Relaxed crystal structures

NaTmF4 (I41/amd), relaxed in r2SCAN:
{"group": "I4_1/amd", "origin": 2, "cell": {"a": 5.336, "c": 10.499}, "sites": [["Na", "4a", 0, 0.75, 0.125], ["Tm", "4b", 0, 0.25, 0.375], ["F", "16f", 0.2697, 0, 0]]}

NaYCdF6 (Imm2), relaxed in r2SCAN:
{"group": "Imm2", "cell": {"a": 3.83, "b": 5.4, "c": 11.395}, "sites": [["Na", "2a", 0, 0, 0], ["Cd", "2a", 0, 0, 0.3428], ["Y", "2a", 0, 0, 0.667], ["F", "4d", 0, 0.2396, 0.5083], ["F", "4d", 0, 0.2517, 0.8278], ["F", "4d", 0, 0.2636, 0.1736]]}

NaTlCdF6 (Imm2), relaxed in r2SCAN:
{"group": "Imm2", "cell": {"a": 3.878, "b": 5.392, "c": 11.195}, "sites": [["Na", "2a", 0, 0, 0], ["Cd", "2a", 0, 0, 0.3379], ["Tl", "2a", 0, 0, 0.6652], ["F", "4d", 0, 0.242, 0.5058], ["F", "4d", 0, 0.2505, 0.8264], ["F", "4d", 0, 0.26, 0.1708]]}

NaTlF4 (P4/mmm), relaxed in r2SCAN:
{"group": "P4/mmm", "cell": {"a": 3.764, "c": 5.456}, "sites": [["Tl", "1a", 0, 0, 0], ["Na", "1d", 0.5, 0.5, 0.5], ["F", "4i", 0, 0.5, 0.2362]]}

NaTlHgF6 (I4mm), relaxed in r2SCAN:
{"group": "I4mm", "cell": {"a": 3.838, "c": 16.6}, "sites": [["Na", "2a", 0, 0, 0], ["Tl", "2a", 0, 0, 0.6688], ["Hg", "2a", 0, 0, 0.3518], ["F", "4b", 0, 0.5, 0.0961], ["F", "4b", 0, 0.5, 0.2491], ["F", "4b", 0, 0.5, 0.4238]]}

NaTlCdF6 (I4mm), relaxed in r2SCAN:
{"group": "I4mm", "cell": {"a": 3.811, "c": 16.353}, "sites": [["Na", "2a", 0, 0, 0], ["Tl", "2a", 0, 0, 0.6726], ["Cd", "2a", 0, 0, 0.3553], ["F", "4b", 0, 0.5, 0.0988], ["F", "4b", 0, 0.5, 0.255], ["F", "4b", 0, 0.5, 0.4226]]}
